Relaxed structures: amorphous Ni75Ta25

A learned potential made each cell by melting and quenching, and DFT then relaxed it at 0 K.

A cell of the glass, with its volume free (Ni73Ta24), relaxed in r2SCAN:
97
Lattice="10.6045 0 0 0 10.6045 0 0 0 10.6045" pbc="T T T"
Ta 0.527 8.498 0.226
Ni 0.117 1.559 0.494
Ni 4.254 3.423 0.535
Ta 0.01 4.216 0.482
Ni 6.643 9.7 0.466
Ni 8.466 2.445 0.711
Ta 7.034 6.699 0.729
Ni 9.625 6.499 0.764
Ni 1.846 10.556 0.845
Ta 6.027 1.488 1.167
Ni 3.577 1.379 1.334
Ni 4.845 7.806 1.266
Ni 2.01 3.373 1.541
Ni 6.423 4.36 1.527
Ni 1.422 6.099 1.47
Ni 8.853 8.756 1.5
Ta 3.812 5.487 1.889
Ni 2.428 8.383 1.879
Ni 8.185 0.361 2.188
Ni 8.733 4.555 2.24
Ni 4.579 9.907 2.289
Ni 0.064 10.204 2.354
Ni 1.71 1.385 2.84
Ta 9.99 2.172 2.833
Ni 8.345 6.903 2.835
Ni 0.115 7.695 2.808
Ni 6.729 8.885 2.77
Ni 4.968 3.175 2.9
Ni 5.955 6.691 3.029
Ni 7.445 2.616 3.064
Ni 0.368 4.589 3.121
Ni 3.946 7.64 3.541
Ni 4.016 1.135 3.7
Ni 2.689 3.665 3.754
Ta 2.398 9.747 3.915
Ta 6.368 0.55 4.028
Ta 8.966 9.234 4.032
Ta 1.946 6.382 4.068
Ta 6.902 4.85 4.165
Ni 4.456 5.265 4.255
Ni 9.157 3.709 4.623
Ni 0.347 0.447 4.685
Ni 8.644 1.105 4.738
Ta 9.682 6.184 4.703
Ni 5.221 9.033 4.813
Ni 7.25 7.481 4.877
Ni 0.513 8.475 5.14
Ni 2.331 1.509 5.249
Ta 4.547 2.984 5.342
Ni 7.057 2.798 5.578
Ta 1.105 3.684 5.579
Ni 4.982 6.887 5.834
Ni 2.916 7.993 5.802
Ni 7.305 9.771 5.933
Ni 3.116 5.172 6.146
Ta 4.428 0.176 6.284
Ni 9.608 2.391 6.487
Ni 7.789 5.68 6.49
Ni 9.047 7.915 6.497
Ni 1.818 9.997 6.557
Ni 5.635 4.753 6.675
Ni 9.918 4.799 6.843
Ta 9.89 10.375 6.801
Ta 0.974 6.733 6.927
Ni 7.698 1.083 7.111
Ni 3.172 2.257 7.314
Ni 0.99 1.652 7.431
Ta 6.624 7.838 7.351
Ni 5.654 2.127 7.546
Ni 4.209 8.811 7.664
Ta 7.854 3.455 8.01
Ni 1.743 4.339 7.953
Ta 3.739 6.536 8.163
Ni 2.963 0.177 8.432
Ni 8.087 9.759 8.353
Ni 5.779 10.299 8.432
Ni 10.284 8.441 8.454
Ni 2.03 8.468 8.534
Ta 4.284 3.889 8.608
Ni 6.656 5.692 8.732
Ni 9.471 1.404 8.783
Ni 10.346 3.542 8.841
Ta 9.15 6.164 8.788
Ni 0.719 10.521 9.234
Ni 7.234 1.161 9.545
Ni 0.927 6.357 9.485
Ni 4.626 1.503 9.606
Ni 5.591 7.941 9.572
Ta 2.099 2.191 9.794
Ni 6.31 3.331 9.936
Ni 8.271 8.138 9.859
Ni 2.515 4.805 10.236
Ni 4.951 5.632 10.342
Ni 8.201 4.606 10.412
Ta 3.926 9.675 10.396
Ni 3.02 7.224 10.467
Ni 9.14 10.418 10.516

A cell of the glass, with its volume free (Ni77Ta26), relaxed in r2SCAN:
103
Lattice="10.8506 0 0 0 10.8506 0 0 0 10.8506" pbc="T T T"
Ni 4.192 5.552 0.294
Ta 9.865 9.591 0.308
Ta 0.44 1.686 0.516
Ta 1.755 5.912 0.52
Ta 5.577 0.675 0.773
Ni 3.09 1.526 0.817
Ni 0.078 4.156 0.944
Ni 10.232 6.836 0.932
Ni 4.752 3.269 0.969
Ta 3.664 7.965 1.231
Ta 6.722 4.725 1.409
Ta 7.931 7.449 1.54
Ni 5.893 9.064 1.609
Ni 1.044 9.775 1.835
Ta 8.831 2.491 1.933
Ni 7.937 10.731 1.984
Ni 9.082 5.076 2.146
Ni 3.796 10.357 2.084
Ni 5.468 6.639 2.326
Ni 6.459 2.299 2.355
Ta 2.564 3.582 2.439
Ni 1.135 7.57 2.467
Ni 10.197 0.522 2.713
Ni 9.584 8.956 2.665
Ni 3.099 5.999 2.816
Ni 0.279 2.779 3.039
Ni 0.705 5.253 2.993
Ni 4.183 1.819 3.057
Ta 1.849 0.733 3.164
Ni 5.988 0.048 3.346
Ni 4.987 4.258 3.341
Ni 7.278 8.793 3.462
Ni 4.891 8.715 3.656
Ni 2.561 9.088 3.67
Ni 7.469 3.939 3.763
Ta 9.842 6.771 3.833
Ni 7.229 6.282 4.02
Ni 8.042 1.483 4.058
Ni 9.681 4.231 4.376
Ni 0.237 9.138 4.47
Ni 4.719 6.433 4.57
Ni 8.888 10.297 4.597
Ni 4.063 0.027 4.817
Ta 5.88 2.172 4.939
Ta 1.828 6.964 4.876
Ni 1.127 4.018 4.995
Ta 10.346 1.669 5.165
Ni 2.494 2.024 5.186
Ni 8.402 8.064 5.316
Ta 3.436 4.526 5.416
Ni 6.136 4.623 5.62
Ta 6.392 9.812 5.607
Ni 3.824 8.499 5.652
Ta 1.907 10.297 5.861
Ni 8.204 3.035 6.013
Ta 8.56 5.517 6.272
Ni 10.501 7.298 6.257
Ta 6.031 7.138 6.521
Ni 7.832 0.717 6.564
Ta 10.008 9.869 6.745
Ni 4.346 2.843 6.791
Ni 10.387 3.72 6.839
Ni 1.21 5.55 6.939
Ni 5.306 0.719 6.963
Ni 3.509 6.522 6.965
Ni 1.728 8.081 7.193
Ni 3.071 1.003 7.337
Ni 0.673 1.324 7.266
Ni 2.054 3.325 7.403
Ni 8.49 7.994 7.545
Ni 5.101 4.882 7.694
Ni 6.564 2.718 7.831
Ta 4.192 9.361 7.838
Ta 9.227 1.839 8.26
Ni 1.688 10.099 8.342
Ni 8.382 4.143 8.444
Ni 9.728 6.114 8.405
Ni 7.215 6.207 8.494
Ni 6.566 8.666 8.613
Ni 10.596 8.486 8.785
Ni 8.665 10.034 8.791
Ta 6.616 0.409 8.922
Ni 2.953 5.177 8.913
Ni 4.926 6.909 8.876
Ni 1.018 6.586 9.085
Ta 0.378 4.153 9.193
Ta 4.325 3.013 9.338
Ni 10.765 0.213 9.396
Ni 4.165 0.57 9.409
Ni 1.932 1.685 9.375
Ni 2.958 7.864 9.475
Ni 6.164 4.678 9.858
Ni 8.609 7.724 9.945
Ni 4.889 9.263 10.261
Ni 6.867 2.534 10.463
Ni 9.225 3.191 10.457
Ni 8.539 5.429 10.605
Ni 8.664 0.879 10.662
Ta 2.416 10.254 10.684
Ni 2.369 3.608 10.789
Ni 6.148 7.098 10.822
Ni 1.08 8.219 10.787
Ni 7.306 9.618 10.753

A cell of the glass, with its volume free (Ni73Ta24), relaxed in r2SCAN:
97
Lattice="10.61 0 0 0 10.61 0 0 0 10.61" pbc="T T T"
Ni 1.702 8.204 0.038
Ni 10.574 6.392 0.317
Ni 8.762 7.921 0.547
Ta 4.054 7.705 0.607
Ta 10.276 1.606 0.728
Ni 8.424 10.428 0.726
Ni 6.144 1.821 0.776
Ni 6.52 8.698 0.79
Ni 4.696 10.257 0.779
Ni 2.382 0.68 1.023
Ni 4.409 5.275 1.004
Ta 3.915 2.818 1.325
Ni 8.312 5.763 1.469
Ta 0.083 9.25 1.473
Ni 6.434 4.108 1.668
Ni 1.468 2.885 1.842
Ni 8.138 2.083 1.933
Ni 1.611 6.926 1.954
Ni 2.756 9.217 2.12
Ni 5.968 6.676 2.179
Ta 10.527 4.782 2.253
Ni 6.743 0.14 2.42
Ni 2.593 4.805 2.552
Ni 8.037 8.731 2.644
Ni 9.932 7.176 2.658
Ni 9.491 0.164 2.934
Ni 4.177 0.733 2.858
Ni 3.705 6.852 2.936
Ta 5.22 8.939 3.116
Ni 10.045 2.545 3.22
Ta 1.365 0.896 3.372
Ni 7.931 3.943 3.478
Ni 5.111 4.743 3.537
Ta 5.989 2.276 3.615
Ni 0.967 8.712 3.746
Ta 7.734 6.5 3.796
Ni 3.385 2.868 3.86
Ni 1.161 3.779 4.246
Ni 1.087 6.262 4.204
Ni 8.306 1.613 4.419
Ni 2.966 9.964 4.389
Ni 5.275 6.893 4.74
Ni 9.556 4.921 4.789
Ta 7.763 9.844 4.827
Ni 2.994 7.786 4.933
Ni 9.531 7.823 4.867
Ta 3.234 5.224 5.091
Ni 10.324 10.101 5.189
Ni 5.17 9.546 5.487
Ni 6.896 5.11 5.578
Ta 3.842 1.206 5.73
Ni 5.072 3.36 5.731
Ni 10.287 2.673 5.766
Ni 1.362 0.99 5.857
Ni 6.365 1.088 5.914
Ni 7.122 7.711 5.88
Ni 2.317 3.156 6.282
Ni 0.659 5.056 6.333
Ta 7.909 3.086 6.358
Ta 1.006 7.65 6.39
Ni 8.802 0.722 6.72
Ni 2.712 9.562 6.751
Ta 8.898 6.23 6.881
Ni 5.07 5.356 6.966
Ni 9.093 8.826 7
Ta 4.449 7.772 7.053
Ni 6.842 9.626 7.301
Ni 2.702 5.628 7.435
Ni 0.549 10.03 7.535
Ni 4.784 0.024 7.737
Ni 5.933 2.229 7.949
Ni 2.491 1.229 8.013
Ni 6.621 6.814 7.982
Ni 9.546 4.101 8.078
Ta 0.004 1.84 8.176
Ta 3.879 3.503 8.233
Ni 1.384 3.881 8.337
Ni 7.092 4.497 8.256
Ni 0.489 6.053 8.495
Ni 2.417 7.613 8.543
Ni 8.133 2.121 8.795
Ni 9.143 10.56 9.007
Ta 10.306 8.299 9.138
Ni 7.811 8.471 9.145
Ni 4.35 6.011 9.2
Ni 5.335 8.54 9.242
Ni 8.795 5.994 9.428
Ta 3.127 9.876 9.381
Ta 6.564 0.162 9.577
Ni 4.296 1.517 9.76
Ni 0.818 10.59 9.888
Ni 5.545 3.776 10.033
Ni 2.004 2.472 10.108
Ni 0.006 3.911 10.294
Ta 6.544 6.291 10.386
Ta 2.181 5.258 10.452
Ta 8.141 3.706 10.578

A cell of the glass, with its volume free (Ni77Ta26), relaxed in r2SCAN:
103
Lattice="10.8355 0 0 0 10.8355 0 0 0 10.8355" pbc="T T T"
Ni 1.625 3.267 0.052
Ta 2.799 5.341 0.081
Ni 4.904 10.396 0.156
Ni 9.351 0.73 0.705
Ta 7.879 2.71 0.793
Ni 0.344 5.046 1.037
Ni 2.471 10.506 1.047
Ta 6.325 8.585 1.214
Ni 4.785 6.395 1.331
Ni 4.274 3.91 1.455
Ni 6.933 0.143 1.593
Ni 5.682 2.18 1.664
Ni 6.633 4.856 1.709
Ni 8.87 9.362 1.742
Ni 2.526 1.989 1.831
Ni 9.038 4.606 1.848
Ni 7.994 6.857 1.836
Ni 2.001 6.64 1.956
Ta 0.079 2.616 2.09
Ta 10.419 7.244 2.054
Ni 4.037 8.704 2.095
Ni 0.076 10.806 2.214
Ni 2.223 4.28 2.431
Ni 1.552 8.911 2.466
Ta 4.323 0.265 2.569
Ni 8.522 1.443 2.814
Ni 4.041 2.594 3.536
Ni 0.153 5.037 3.473
Ni 4.561 5.059 3.517
Ni 1.963 0.338 3.554
Ni 3.418 7.159 3.625
Ta 6.168 7.004 3.656
Ni 9.194 3.384 3.813
Ta 6.606 3.509 3.835
Ni 6.247 1.105 3.889
Ni 8.277 5.526 3.953
Ni 8.979 7.81 3.979
Ni 5.48 9.512 4.003
Ta 8.182 10.157 4.005
Ni 1.657 2.678 4.15
Ni 10.419 1.248 4.311
Ni 0.908 7.437 4.263
Ni 10.805 9.695 4.35
Ta 2.327 5.209 4.824
Ta 2.786 9.185 4.826
Ni 8.315 1.701 5.232
Ni 7.022 8.519 5.484
Ta 4.277 1.087 5.607
Ni 4.432 3.678 5.568
Ni 6.094 5.325 5.585
Ni 4.497 7.165 5.639
Ta 10.668 3.534 5.706
Ni 10.52 6.114 5.694
Ni 6.672 0.077 5.993
Ta 1.339 0.806 5.97
Ni 8.109 4.046 5.973
Ni 9.421 8.563 6.149
Ni 6.359 2.453 6.302
Ta 8.15 6.488 6.3
Ni 4.971 9.345 6.342
Ni 2.357 3.061 6.442
Ni 2.144 7.146 6.472
Ni 0.771 9.123 6.521
Ta 9.42 0.111 6.784
Ni 1.225 4.972 7.224
Ni 2.876 10.114 7.183
Ta 4.142 5.377 7.341
Ni 9.158 2.493 7.426
Ni 6.015 7.295 7.43
Ni 7.423 9.405 7.695
Ni 9.453 4.834 7.871
Ni 3.034 1.475 8.012
Ni 3.832 8.137 8.049
Ni 7.369 1.05 8.138
Ta 10.717 6.991 8.115
Ni 5.084 2.813 8.213
Ni 6.786 5.121 8.162
Ni 0.817 0.081 8.337
Ta 5.145 10.746 8.379
Ta 0.676 2.614 8.459
Ni 8.139 7.275 8.632
Ni 9.772 9.256 8.603
Ni 2.909 3.821 8.822
Ni 2.351 6.438 8.809
Ni 1.521 8.67 8.76
Ni 9.603 0.966 9.246
Ni 7.811 3.224 9.202
Ni 0.546 4.915 9.514
Ni 4.738 6.437 9.515
Ni 5.862 8.582 9.518
Ni 2.845 10.524 9.582
Ta 7.802 10.201 10.071
Ni 6.181 1.543 10.162
Ta 5.649 4.245 10.245
Ta 8.986 5.449 10.346
Ta 3.677 1.897 10.471
Ni 10.059 3.077 10.53
Ni 6.794 6.571 10.547
Ni 0.785 7.146 10.619
Ta 3.282 8.282 10.626
Ni 9.127 7.942 10.666
Ni 0.854 1.088 10.758
Ta 0.221 9.581 10.793

A cell of the glass, with its volume free (Ni73Ta24), relaxed in r2SCAN:
97
Lattice="10.6052 0 0 0 10.6052 0 0 0 10.6052" pbc="T T T"
Ni 5.729 10.576 0.025
Ni 6.009 2.383 0.172
Ni 5.034 8.218 0.167
Ta 7.612 8.755 0.303
Ni 9.82 7.537 0.638
Ni 9.997 0.975 0.745
Ni 0.97 9.584 0.738
Ni 3.704 1.878 0.894
Ta 0.374 3.361 1.1
Ta 3.473 10.055 1.093
Ta 8.086 2.943 1.361
Ni 4.866 4.038 1.452
Ni 8.316 5.759 1.483
Ni 3.114 5.662 1.563
Ta 5.999 6.5 1.687
Ni 1.498 1.159 1.853
Ta 1.508 7.48 1.859
Ni 7.974 0.211 2.075
Ni 5.953 9.396 2.07
Ta 5.622 1.494 2.437
Ni 2.659 3.389 2.429
Ni 3.943 7.886 2.41
Ni 0.758 5.252 2.54
Ni 7.921 8.167 2.638
Ta 10.093 9.716 2.736
Ni 9.839 1.835 2.912
Ni 6.748 4.344 2.945
Ni 9.747 6.829 2.973
Ni 9.212 4.348 3.169
Ni 2.057 9.531 3.23
Ni 3.35 1.259 3.307
Ni 4.732 5.753 3.611
Ni 4.521 9.904 3.743
Ni 7.619 2.056 3.83
Ni 0.862 3.336 4.064
Ni 4.726 3.453 4.084
Ni 5.908 7.901 4.066
Ni 1.104 0.987 4.283
Ta 2.461 5.128 4.261
Ni 7.738 6.245 4.33
Ta 7.123 10.078 4.312
Ni 0.878 7.456 4.357
Ni 9.082 8.384 4.738
Ni 9.392 0.485 4.819
Ta 3.383 7.748 4.856
Ni 5.479 1.302 4.974
Ni 9.487 2.928 5.071
Ta 10.074 5.518 5.341
Ni 2.986 10.468 5.329
Ta 7.214 4.03 5.436
Ta 2.965 2.399 5.53
Ta 0.717 9.553 5.594
Ni 5.727 6.168 5.708
Ni 4.868 9.117 6.059
Ni 7.901 1.793 6.424
Ni 3.748 4.823 6.383
Ni 1.832 6.54 6.44
Ni 1.307 4.125 6.506
Ta 7.193 8.016 6.628
Ni 6.566 10.502 6.668
Ta 0.226 1.734 6.791
Ni 5.324 3.047 6.76
Ni 10.187 7.677 6.754
Ni 8.902 9.855 6.753
Ni 4.446 0.808 7.04
Ni 8.227 5.865 7.142
Ni 2.5 8.727 7.221
Ni 9.535 3.74 7.311
Ni 2.26 0.506 7.507
Ni 4.245 7.095 7.525
Ni 2.823 2.807 8.008
Ta 5.849 5.246 7.987
Ni 0.095 5.731 7.989
Ni 0.319 9.94 8.026
Ni 7.497 3.552 8.277
Ni 9.159 0.964 8.431
Ta 6.361 1.458 8.538
Ta 2.602 5.336 8.604
Ta 4.852 9.349 8.573
Ni 8.898 7.703 8.735
Ni 7.458 9.718 8.692
Ni 0.734 3.624 9.017
Ni 6.524 7.293 9.1
Ta 0.742 7.808 9.207
Ni 3.917 1.091 9.35
Ni 4.681 3.565 9.3
Ni 2.455 9.662 9.403
Ta 1.292 1.268 9.743
Ni 9.275 2.815 9.796
Ta 8.992 5.355 9.75
Ni 9.649 9.725 9.96
Ni 4.643 5.93 10.102
Ni 7.881 0.866 10.427
Ni 2.866 7.455 10.363
Ni 6.674 4.682 10.482
Ni 2.627 3.736 10.57
Ni 0.975 5.665 10.6

A cell of the glass, with its volume free (Ni77Ta26), relaxed in r2SCAN:
103
Lattice="10.8464 0 0 0 10.8464 0 0 0 10.8464" pbc="T T T"
Ni 6.49 1.625 0.206
Ni 3.017 4.309 0.542
Ta 0.992 1.132 0.763
Ta 3.938 1.842 0.787
Ta 4.351 6.492 0.779
Ta 7.83 10.332 0.834
Ni 5.428 4.095 0.867
Ni 5.285 10.377 0.938
Ta 7.889 4.156 1.006
Ni 1.934 7.862 1.024
Ni 10.417 8.552 0.953
Ta 0.89 5.601 1.181
Ni 2.89 10.432 1.191
Ni 8.79 1.691 1.433
Ni 6.729 6.389 1.627
Ni 10.206 3.721 1.805
Ni 9.342 6.237 1.858
Ni 1.733 3.054 1.993
Ni 10.084 10.547 2.12
Ni 3.885 8.497 2.238
Ta 6.361 8.757 2.576
Ta 6.251 1.694 2.707
Ni 2.776 6.021 2.721
Ni 8.785 8.487 2.738
Ta 3.993 3.764 2.926
Ta 1.388 9.623 2.963
Ni 6.534 4.363 3.076
Ni 0.468 7.211 3.133
Ni 4.454 10.693 3.122
Ni 2.476 1.096 3.169
Ta 10.657 1.73 3.34
Ni 8.132 0.221 3.424
Ni 8.503 2.98 3.471
Ni 1.087 4.527 3.681
Ta 5.105 6.286 3.785
Ni 7.707 6.56 3.839
Ni 9.7 5.179 3.955
Ni 2.733 7.8 4.193
Ni 9.938 9.73 4.4
Ni 4.917 8.61 4.531
Ni 4.468 1.738 4.678
Ni 6.142 10.679 4.781
Ta 2.114 2.675 5.038
Ni 0.973 0.418 5.116
Ni 9.771 7.317 5.079
Ni 7.049 2.026 5.154
Ni 10.357 3.226 5.221
Ni 5.362 3.926 5.2
Ni 3.267 5.109 5.2
Ta 7.521 8.674 5.247
Ta 7.767 4.461 5.447
Ni 0.977 8.83 5.371
Ta 3.261 10.301 5.37
Ta 1.162 6.216 5.476
Ta 9.049 0.653 5.788
Ni 5.585 6.867 6.077
Ni 7.997 6.614 6.536
Ni 3.1 7.987 6.522
Ni 9.99 5.16 6.617
Ni 9.46 9.034 6.814
Ni 5.36 9.152 6.801
Ta 5.39 0.93 6.864
Ni 0.249 1.81 6.925
Ni 1.526 3.926 6.987
Ni 8.875 2.766 7.127
Ni 2.739 1.405 7.226
Ni 7.396 10.237 7.25
Ni 6.512 3.083 7.286
Ta 4.038 3.657 7.271
Ni 0.463 7.614 7.307
Ta 0.972 10.181 7.541
Ni 2.949 5.83 7.606
Ni 5.99 5.375 7.739
Ni 3.485 9.955 7.979
Ni 9.484 0.345 8.209
Ni 7.023 7.81 8.329
Ni 9.457 6.911 8.426
Ni 10.609 3.588 8.486
Ta 8.254 4.836 8.518
Ni 0.769 5.62 8.475
Ta 4.587 7.417 8.622
Ni 7.27 1.306 8.704
Ni 2.12 8.143 8.799
Ni 0.766 1.356 9.146
Ni 4.884 1.995 9.091
Ni 10.296 9.028 9.132
Ni 2.674 2.971 9.327
Ni 8.053 9.628 9.416
Ta 5.601 10.296 9.356
Ni 4.403 4.762 9.51
Ni 6.563 3.55 9.655
Ni 3.002 0.56 9.755
Ta 9.216 2.285 9.949
Ni 2.523 6.176 10.008
Ni 6.458 5.921 10.099
Ni 0.339 7.148 10.134
Ni 9.841 5.065 10.416
Ni 1.305 9.733 10.414
Ni 3.733 8.845 10.484
Ni 0.803 3.461 10.61
Ni 9.95 10.827 10.583
Ta 8.516 7.355 10.675
Ni 6.171 8.274 10.791
